Relaxed structures from a DFT study of randomly placed Al atoms on Ti sites in TiN (Fm-3m); 2.9 per 100 lattice sites, or 6% of the Ti sites

They can include metastable forms, forms that only their symmetry keeps from distorting, and reference structures, such as a clean host or a free molecule. Many lattices were held, and may come from another functional. Learned potentials proposed many of the starting structures, and made any amorphous part.

A periodic cell (6 Al, 104 N and 98 Ti atoms), relaxed in PBEsol with the lattice free:
208
Lattice="6.3051 -8.4082 6.3078 -10.5037 -6.2993 0.0044 4.2081 -6.303 -10.5132" pbc="T T T"
N -4.195 -14.636 -8.408
Al -4.193 -12.607 -8.408
N -2.165 -12.607 -8.404
Ti 0.004 -12.611 -8.397
N -4.204 -10.573 -8.408
Ti -2.092 -10.493 -8.414
N 0.008 -10.51 -8.401
Ti 2.113 -10.5 -8.403
N -2.1 -8.401 -8.406
Ti 0.005 -8.413 -8.414
N 2.109 -8.396 -8.409
Ti 4.202 -8.409 -8.404
Ti 2.115 -6.295 -8.42
N 4.278 -6.3 -8.409
N -4.19 -12.607 -6.376
N -0.05 -16.862 -6.301
Al -2.076 -16.828 -6.301
N -2.085 -14.785 -6.301
Ti -4.202 -14.713 -6.287
Ti 0.01 -14.695 -6.309
N 2.101 -14.711 -6.304
Ti -2.081 -12.605 -6.291
N 0.004 -12.611 -6.308
Ti 2.099 -12.602 -6.302
N 4.209 -12.601 -6.305
Ti 6.301 -12.609 -6.311
N -6.297 -10.507 -6.306
Ti -4.198 -10.498 -6.302
N -2.093 -10.502 -6.307
Ti 0.005 -10.515 -6.299
N 2.105 -10.501 -6.305
Ti 4.207 -10.496 -6.305
N 6.387 -10.51 -6.311
N -4.195 -8.4 -6.311
Ti -2.1 -8.409 -6.303
Ti 2.12 -8.41 -6.307
N 4.207 -8.403 -6.308
N 0.01 -8.335 -6.306
Al 0.004 -6.299 -6.311
N 2.037 -6.306 -6.31
Ti 4.203 -6.306 -6.303
Ti 2.118 -4.197 -6.319
N 0.008 -18.906 -4.264
N -2.094 -16.811 -4.266
N 0.003 -6.3 -4.276
Ti 2.115 -18.898 -4.201
Ti 0.019 -16.811 -4.181
N 2.107 -16.809 -4.203
Ti 4.2 -16.809 -4.196
N 6.307 -16.807 -4.2
N -4.194 -14.703 -4.192
Ti -2.105 -14.699 -4.207
Ti 2.115 -14.713 -4.203
N 4.213 -14.708 -4.201
Ti 6.318 -14.711 -4.203
N 8.409 -14.708 -4.204
Ti 10.497 -14.708 -4.2
Ti -4.203 -12.607 -4.206
N -2.104 -12.606 -4.206
Ti 0.003 -12.597 -4.22
N 2.112 -12.606 -4.198
Ti 4.215 -12.607 -4.2
N 6.31 -12.611 -4.208
Ti 8.404 -12.621 -4.176
Ti -6.301 -10.504 -4.209
N -4.196 -10.509 -4.203
Ti -2.093 -10.511 -4.208
N 0.007 -10.507 -4.203
Ti 2.111 -10.513 -4.214
N 4.212 -10.506 -4.208
Ti 6.305 -10.505 -4.198
N -6.295 -8.399 -4.207
Ti -4.192 -8.404 -4.208
N -2.098 -8.41 -4.2
Ti -0.006 -8.415 -4.204
Ti 4.223 -8.405 -4.219
N -4.202 -6.302 -4.208
Ti -2.106 -6.305 -4.195
Ti 2.119 -6.295 -4.209
N 4.211 -6.303 -4.209
Ti 0.004 -4.19 -4.196
N 2.104 -4.202 -4.203
N 0.006 -14.708 -4.135
N 2.11 -8.405 -4.134
Ti 0 -18.905 -2.098
Ti -2.1 -16.823 -2.098
Ti 2.111 -16.814 -2.109
N 0.006 -16.741 -2.101
Ti -4.191 -14.71 -2.1
N -2.025 -14.714 -2.101
Al 0.004 -14.703 -2.098
N 2.037 -14.708 -2.097
Ti 4.198 -14.71 -2.113
N 0.009 -12.674 -2.102
N -4.198 -12.615 -2.099
Ti -2.106 -12.601 -2.106
Ti 2.113 -12.605 -2.097
N 4.205 -12.61 -2.102
Ti 6.315 -12.594 -2.113
N 8.417 -12.608 -2.102
N -6.301 -10.502 -2.103
Ti -4.192 -10.512 -2.093
N -2.09 -10.5 -2.1
Ti -0.002 -10.505 -2.105
Ti 4.217 -10.517 -2.106
N 6.313 -10.501 -2.1
N 2.104 -10.44 -2.102
N -8.407 -8.393 -2.097
Ti -6.31 -8.396 -2.098
N -4.199 -8.404 -2.098
Ti -2.093 -8.401 -2.104
N 0.076 -8.399 -2.103
Al 2.113 -8.404 -2.101
N 4.141 -8.409 -2.104
N 2.102 -6.37 -2.103
N -6.306 -6.297 -2.098
Ti -4.202 -6.299 -2.106
N -2.096 -6.306 -2.103
Ti -0.002 -6.298 -2.102
Ti 4.217 -6.299 -2.104
Ti -2.092 -4.205 -2.101
N 0.005 -4.206 -2.103
Ti 2.099 -4.194 -2.095
Ti 0.004 -2.106 -2.106
N 6.31 -14.708 -2.032
N 0.005 -14.709 -0.066
N 2.108 -8.405 -0.069
N -2.099 -16.813 0.007
Ti 0.005 -16.822 -0.003
N -4.197 -14.703 -0.006
Ti -2.111 -14.707 0.01
Ti 2.113 -14.707 0.005
N 4.275 -14.71 -0.002
N 6.309 -12.676 -0.001
Ti -4.198 -12.609 0.006
N -2.1 -12.605 0.003
Ti 0.009 -12.596 0.013
N 2.107 -12.611 -0.004
Ti 4.194 -12.606 -0.002
Ti -6.3 -10.505 0.005
N -4.202 -10.51 0.003
Ti -2.101 -10.51 0.007
N 0.002 -10.509 -0.004
Ti 2.11 -10.523 0.009
N 4.214 -10.51 0
Ti 6.309 -10.499 -0.001
Ti -8.397 -8.414 -0.008
N -6.3 -8.408 0.007
Ti -4.201 -8.406 0.012
N -2.098 -8.407 0
Ti -0.001 -8.409 0.005
Ti 4.221 -8.403 0.014
Ti -6.294 -6.303 -0.006
N -4.201 -6.3 0.007
Ti -2.103 -6.303 -0.005
N -0.001 -6.302 0.001
Ti 2.106 -6.288 0.015
N 4.21 -6.3 -0.003
N -6.306 -4.198 -0.004
Ti -4.212 -4.194 0.006
N -2.101 -4.197 0.004
Ti 0.005 -4.198 0
N 2.107 -4.2 0.001
Ti -2.099 -2.088 0.003
N 0.003 -2.097 -0.001
N -8.405 -6.302 0.073
Ti -2.092 -16.813 2.113
Ti -4.197 -14.716 2.093
N -2.094 -14.71 2.104
Ti 0.005 -14.709 2.112
Ti -2.092 -12.606 2.1
N 0.001 -12.609 2.11
Ti 2.102 -12.608 2.094
N 4.205 -12.603 2.104
Ti -4.192 -10.488 2.081
N -2.099 -10.505 2.113
Ti 0 -10.507 2.097
N 2.102 -10.5 2.105
Ti 4.201 -10.498 2.102
N 6.306 -10.509 2.101
Ti -6.29 -8.406 2.108
N -4.2 -8.396 2.112
Ti -2.105 -8.406 2.107
N 0.004 -8.403 2.106
Ti 2.105 -8.399 2.105
N 4.203 -8.405 2.11
N -2.097 -6.302 2.105
Ti 0.017 -6.299 2.103
N 2.104 -6.309 2.107
Ti 4.187 -6.314 2.076
N 0.006 -4.198 2.108
Ti 2.098 -4.21 2.094
N -4.201 -12.605 2.17
N -6.303 -10.503 2.174
Ti -2.094 -14.708 4.203
N -4.2 -14.631 4.211
Al -4.22 -12.59 4.204
N -2.179 -12.607 4.21
Ti -0.002 -12.612 4.21
N 2.103 -12.606 4.205
Ti -2.092 -10.504 4.217
N -0.002 -10.511 4.207
Ti 2.103 -10.502 4.21
N 4.207 -10.505 4.208
Ti 0.001 -8.407 4.214
N 2.107 -8.397 4.205
Ti 4.2 -8.416 4.211
N 4.264 -6.247 4.207

A periodic cell (6 Al, 104 N and 98 Ti atoms), relaxed in PBEsol with the lattice free:
208
Lattice="-10.5082 0.001 -6.2952 -4.2149 8.3967 8.4115 4.2151 8.3999 -8.4145" pbc="T T T"
N -6.302 8.397 -12.61
Ti -4.197 8.405 -12.602
N -6.297 6.299 -10.509
Ti -4.195 6.296 -10.508
Ti -6.298 8.399 -10.511
N -4.198 8.393 -10.504
Ti -2.105 8.401 -10.521
N -6.302 10.505 -10.508
Ti -4.2 10.494 -10.508
N -8.406 8.411 -10.424
N 0.013 8.399 -10.444
Ti -8.405 4.208 -8.387
N -6.305 4.203 -8.408
Ti -6.291 6.296 -8.405
N -4.197 6.31 -8.405
Ti -2.106 6.29 -8.411
N -8.401 6.378 -8.4
Al -8.399 8.419 -8.379
N -6.364 8.401 -8.405
Ti -4.2 8.401 -8.409
N -2.025 8.399 -8.409
Al 0.01 8.395 -8.413
N 2.045 8.395 -8.411
Ti -6.277 10.51 -8.415
N -4.198 10.491 -8.404
Ti -2.109 10.506 -8.408
Ti -8.398 12.608 -8.419
N -6.304 12.598 -8.409
N -8.402 10.444 -8.337
N 0.01 8.4 -6.371
N -8.405 8.46 -6.357
N -10.502 2.096 -6.292
Ti -8.408 2.108 -6.301
N -6.311 2.101 -6.303
N -8.408 4.198 -6.305
Ti -6.307 4.202 -6.305
N -4.199 4.2 -6.305
Ti -2.091 4.203 -6.303
N -10.506 6.299 -6.294
Ti -8.404 6.282 -6.294
N -6.305 6.301 -6.302
Ti -4.204 6.304 -6.304
N -2.096 6.301 -6.307
Ti 0.016 6.298 -6.291
N 2.113 6.306 -6.308
Ti -6.278 8.393 -6.291
N -4.199 8.404 -6.314
Ti -2.109 8.404 -6.296
Ti 2.115 8.397 -6.298
N -10.439 10.508 -6.301
Al -8.403 10.495 -6.32
N -6.37 10.503 -6.303
Ti -4.196 10.5 -6.303
N -2.097 10.498 -6.303
Ti 0.014 10.495 -6.301
N 2.112 10.494 -6.309
N -8.409 12.588 -6.309
Ti -6.281 12.594 -6.307
N -4.199 12.599 -6.299
Ti -2.109 12.593 -6.317
N -10.43 14.691 -6.298
Al -8.404 14.682 -6.297
N -6.379 14.69 -6.301
N -8.408 10.498 -4.282
N -8.408 14.692 -4.276
Ti -10.517 2.093 -4.192
N -8.412 2.096 -4.2
Ti -6.306 2.094 -4.202
N -4.199 2.096 -4.201
N -10.512 4.202 -4.188
Ti -8.408 4.197 -4.211
N -6.305 4.2 -4.196
Ti -4.201 4.198 -4.194
N -2.096 4.196 -4.199
Ti 0 4.218 -4.21
Ti -10.515 6.308 -4.191
N -8.412 6.303 -4.201
Ti -6.308 6.305 -4.204
N -4.197 6.301 -4.2
Ti -2.087 6.305 -4.206
N 0.008 6.302 -4.204
Ti 2.103 6.307 -4.218
N -10.508 8.4 -4.195
Ti -8.408 8.396 -4.189
N -6.306 8.4 -4.199
Ti -4.199 8.403 -4.212
N -2.089 8.402 -4.197
Ti 0.007 8.39 -4.208
Ti -10.507 10.501 -4.206
Ti -6.302 10.498 -4.195
N -4.199 10.503 -4.205
Ti -2.102 10.49 -4.199
Ti 2.111 10.496 -4.221
N 0.005 10.566 -4.205
N -10.511 12.599 -4.195
Ti -8.41 12.594 -4.18
N -6.303 12.597 -4.2
Ti -4.207 12.599 -4.201
N -2.032 12.598 -4.202
Al -0.004 12.6 -4.207
N 2.032 12.593 -4.2
Ti -10.521 14.692 -4.193
Ti -6.294 14.696 -4.189
N -4.201 14.696 -4.206
N 0.005 12.595 -2.176
N -6.31 2.099 -2.099
Ti -4.201 2.11 -2.103
N -2.097 2.1 -2.099
Ti -0.001 2.094 -2.097
Ti -10.52 4.201 -2.085
N -8.413 4.2 -2.095
Ti -6.303 4.194 -2.086
N -4.201 4.198 -2.093
Ti -2.096 4.199 -2.099
N 0.006 4.203 -2.103
Ti -12.611 6.303 -2.086
N -10.522 6.294 -2.093
Ti -8.422 6.309 -2.097
N -6.308 6.297 -2.098
Ti -4.2 6.293 -2.09
N -2.097 6.304 -2.097
Ti 0.002 6.303 -2.111
Ti -10.505 8.388 -2.094
N -8.413 8.409 -2.098
Ti -6.317 8.4 -2.106
N -4.204 8.399 -2.1
Ti -2.095 8.403 -2.1
N 0.068 8.404 -2.106
N -10.581 10.5 -2.098
Ti -8.408 10.497 -2.099
N -6.306 10.501 -2.101
Ti -4.194 10.504 -2.096
N -2.102 10.496 -2.098
Ti -0.02 10.498 -2.104
N -12.613 12.532 -2.087
Ti -10.505 12.609 -2.1
N -8.414 12.592 -2.102
Ti -6.313 12.598 -2.103
N -4.202 12.601 -2.098
Ti -2.098 12.595 -2.087
N -6.309 14.697 -2.101
Ti -4.202 14.686 -2.114
N -2.099 14.697 -2.093
Ti 0.001 14.704 -2.106
N -12.617 10.494 -0.056
Ti -0.005 0.002 -0.005
N -4.207 2.033 0.009
Ti -2.09 2.099 0.007
Ti -8.418 4.189 0.012
N -6.306 4.198 0.009
Ti -4.205 4.202 0.001
N -2.108 4.197 0.007
Ti 0 4.195 0
Ti -10.516 6.291 0.001
N -8.415 6.297 0.013
Ti -6.307 6.294 0.007
N -4.205 6.295 0.009
Ti -2.103 6.302 0.009
Ti -12.625 8.389 0.011
N -10.517 8.398 0.007
Ti -8.416 8.398 0
N -6.307 8.399 0.004
Ti -4.193 8.395 0.013
N -2.1 8.409 0
Ti -0.021 8.397 0.004
Ti -10.51 10.502 0.015
N -8.413 10.499 0.004
Ti -6.313 10.504 -0.001
N -4.204 10.497 0.004
Ti -2.1 10.507 -0.003
Ti -8.415 12.605 -0.01
N -6.302 12.599 0.003
Ti -4.188 12.598 0.006
N -2.1 12.594 0.001
Ti -0.025 12.595 0
Ti -2.094 14.686 0.007
N -4.205 14.766 0.003
N -12.618 6.295 0.089
Ti -2.102 4.199 2.115
Ti -8.414 6.299 2.116
N -6.313 6.297 2.11
Ti -4.203 6.308 2.102
N -2.104 6.299 2.108
N -12.621 8.332 2.113
Ti -10.512 8.4 2.112
N -8.416 8.392 2.107
Ti -6.316 8.397 2.113
N -4.209 8.397 2.114
Ti -2.104 8.386 2.098
Ti -8.419 10.491 2.111
N -6.308 10.499 2.11
Ti -4.21 10.495 2.097
N -4.206 12.6 2.1
Ti -2.1 12.613 2.09
N -4.212 4.197 2.173
N -2.104 10.499 2.167
N -4.205 6.224 4.21
Ti -6.317 6.313 4.216
N -10.516 8.394 4.216
Ti -8.409 8.394 4.211
N -6.313 8.4 4.214
Ti -4.22 8.388 4.216
N -2.11 8.466 4.205
Ti -6.311 10.487 4.213
N -4.14 10.501 4.207
Al -2.109 10.501 4.202
Ti -6.3 8.396 6.305
N -4.214 8.394 6.311

A periodic cell (6 Al, 104 N and 98 Ti atoms), relaxed in PBEsol with the lattice free:
208
Lattice="0.0003 -8.4088 8.4091 -4.2145 8.4161 8.4162 -12.5925 -2.0911 -2.0917" pbc="T T T"
N -12.591 -2.09 0.009
Ti -10.483 -2.084 0.008
N -8.397 -2.089 0.005
N -10.492 0.012 0.015
Ti -8.409 -0.004 0.007
N -6.303 0.006 0.08
Ti -12.577 -6.284 2.115
N -12.602 -4.197 2.115
Ti -10.493 -4.2 2.121
N -8.316 -4.195 2.115
Al -6.295 -4.18 2.105
Ti -12.592 -2.101 2.112
N -10.495 -2.087 2.116
Ti -8.418 -2.091 2.115
N -6.298 -2.097 2.108
Ti -4.174 -2.104 2.106
N -2.1 -2.105 2.106
Ti -0.011 -2.104 2.102
N -12.601 0.01 2.112
Ti -10.494 0.024 2.109
N -8.319 0.011 2.103
Al -6.296 -0.013 2.11
N -4.281 -0.002 2.101
Ti -2.106 -0.007 2.104
N -6.313 2.037 2.106
N -14.697 2.115 2.116
N -10.487 2.11 2.115
Ti -8.408 2.106 2.118
N -2.102 2.097 2.105
N -6.3 -4.199 4.134
N -6.303 0.002 4.137
Ti -12.579 -8.398 4.228
N -12.593 -6.295 4.222
Ti -10.498 -6.294 4.209
Ti -6.29 -6.307 4.217
N -2.1 -4.273 4.202
Ti -12.577 -4.197 4.22
N -10.485 -4.194 4.213
Ti -8.4 -4.189 4.21
Ti -4.205 -4.199 4.216
N -12.596 -2.09 4.22
Ti -10.49 -2.099 4.223
N -8.399 -2.096 4.221
Ti -6.297 -2.106 4.24
N -4.195 -2.104 4.208
Ti -2.108 -2.099 4.203
Ti -12.595 0.015 4.216
N -10.498 0.009 4.213
Ti -8.409 0.007 4.215
Ti -4.191 -0.004 4.215
N -2.1 0.004 4.201
Ti -14.704 2.114 4.215
N -12.6 2.12 4.223
Ti -10.498 2.118 4.204
N -8.403 2.115 4.214
Ti -6.3 2.122 4.203
N -4.204 2.106 4.21
Ti -2.114 2.105 4.205
Ti -12.597 4.222 4.221
Ti -8.403 4.21 4.224
N -8.396 -6.29 4.296
N -2.099 -6.306 6.239
Ti -12.592 -10.494 6.319
N -12.606 -8.392 6.317
Ti -10.502 -8.402 6.318
N -8.386 -8.319 6.325
Ti -12.589 -6.293 6.316
N -10.429 -6.294 6.32
Al -8.4 -6.275 6.338
N -6.365 -6.297 6.311
Ti -4.211 -6.307 6.315
N -12.603 -4.197 6.323
Ti -10.521 -4.185 6.307
Ti -6.274 -4.191 6.308
N -4.207 -4.206 6.315
Ti -2.115 -4.198 6.311
Ti -12.589 -2.096 6.325
N -10.49 -2.09 6.317
Ti -8.401 -2.089 6.302
N -6.314 -2.098 6.312
Ti -4.216 -2.107 6.306
N -2.102 -2.101 6.304
Ti -14.703 0.017 6.325
N -12.601 0.014 6.324
Ti -10.495 0.008 6.324
N -8.398 0.001 6.32
Ti -6.305 -0.002 6.323
N -4.213 0 6.313
Ti -2.113 -0.002 6.3
N -14.705 2.119 6.323
Ti -12.6 2.119 6.327
N -10.505 2.119 6.318
Ti -8.407 2.109 6.32
N -6.308 2.101 6.309
Ti -4.206 2.108 6.315
N -2.104 2.101 6.309
Ti -14.698 4.228 6.328
N -12.598 4.223 6.325
Ti -10.507 4.22 6.309
N -8.412 4.219 6.314
Ti -6.313 4.213 6.305
N -4.211 4.213 6.313
Ti -12.607 6.324 6.324
N -8.393 -4.248 6.381
Ti -12.584 -8.393 8.414
Ti -4.196 -8.403 8.397
N -2.102 -8.404 8.411
N -12.601 -6.29 8.416
Ti -10.514 -6.302 8.436
Ti -6.275 -6.298 8.413
N -4.196 -6.3 8.404
Ti -2.112 -6.302 8.413
N -8.4 -6.23 8.363
Ti -12.594 -4.195 8.422
N -10.441 -4.191 8.421
Al -8.401 -4.196 8.416
N -6.363 -4.202 8.42
Ti -4.211 -4.205 8.406
N -2.104 -4.208 8.409
Ti -14.695 -2.088 8.43
N -12.602 -2.094 8.424
Ti -10.522 -2.078 8.412
Ti -6.283 -2.097 8.4
N -4.204 -2.103 8.414
Ti -2.106 -2.107 8.415
N -14.706 0.015 8.43
Ti -12.601 0.014 8.432
N -10.501 0.012 8.429
Ti -8.403 0.025 8.418
N -6.313 0.005 8.417
Ti -4.218 0.003 8.412
N -2.109 0.003 8.412
Ti -14.703 2.117 8.435
N -12.608 2.121 8.424
Ti -10.503 2.098 8.431
N -8.402 2.109 8.417
Ti -6.314 2.1 8.42
N -4.217 2.107 8.415
N -14.709 4.222 8.434
Ti -12.614 4.23 8.422
Ti -8.403 4.208 8.413
N -6.313 4.207 8.418
Ti -4.218 4.207 8.423
Ti -10.513 6.331 8.39
N -8.411 6.314 8.414
Ti -6.32 6.317 8.416
N -4.215 6.311 8.413
N -8.404 -2.159 8.468
N -10.508 4.223 8.494
Ti -12.577 -6.29 10.52
Ti -4.207 -6.293 10.508
Ti -14.703 -4.187 10.521
N -12.602 -4.182 10.523
Ti -10.517 -4.214 10.527
Ti -6.283 -4.203 10.527
N -4.209 -4.197 10.505
Ti -2.112 -4.204 10.511
N -8.398 -4.145 10.452
N -14.706 -2.081 10.53
Ti -12.605 -2.077 10.524
N -10.44 -2.092 10.525
Al -8.408 -2.115 10.497
N -6.376 -2.094 10.516
Ti -4.215 -2.103 10.52
N -2.107 -2.097 10.514
N -8.414 -0.07 10.515
Ti -14.693 0.022 10.53
N -12.595 0.019 10.533
Ti -10.507 0.02 10.523
Ti -6.31 0.008 10.511
N -4.207 -0.003 10.514
N -14.7 2.118 10.532
Ti -12.611 2.109 10.527
Ti -8.413 2.108 10.514
Ti -4.217 2.104 10.508
N -10.507 2.186 10.536
N -8.491 4.219 10.519
Ti -6.317 4.217 10.517
N -4.209 4.211 10.519
N -6.319 2.11 10.591
N -8.402 -2.097 12.545
N -14.701 -4.187 12.628
N -10.499 -4.186 12.623
N -6.314 -4.2 12.614
Ti -4.221 -4.198 12.608
Ti -14.702 -2.079 12.628
N -12.603 -2.084 12.631
Ti -10.507 -2.075 12.638
Ti -6.303 -2.104 12.618
N -4.213 -2.095 12.618
N -14.704 0.021 12.628
Ti -12.602 0.017 12.63
N -10.509 0.023 12.62
Ti -8.421 0.013 12.628
Ti -4.205 0 12.616
N -6.309 0.074 12.619
N -8.339 2.11 12.626
Al -6.312 2.111 12.625
N -4.281 2.111 12.622
N -14.703 -2.082 14.73
N -10.508 -2.083 14.726
Ti -8.411 -2.084 14.727
N -6.318 -2.091 14.718
Ti -4.215 -2.092 14.715
Ti -10.5 0.015 14.72
N -8.419 0.011 14.723
Ti -6.323 0.003 14.729
N -4.212 0.006 14.724
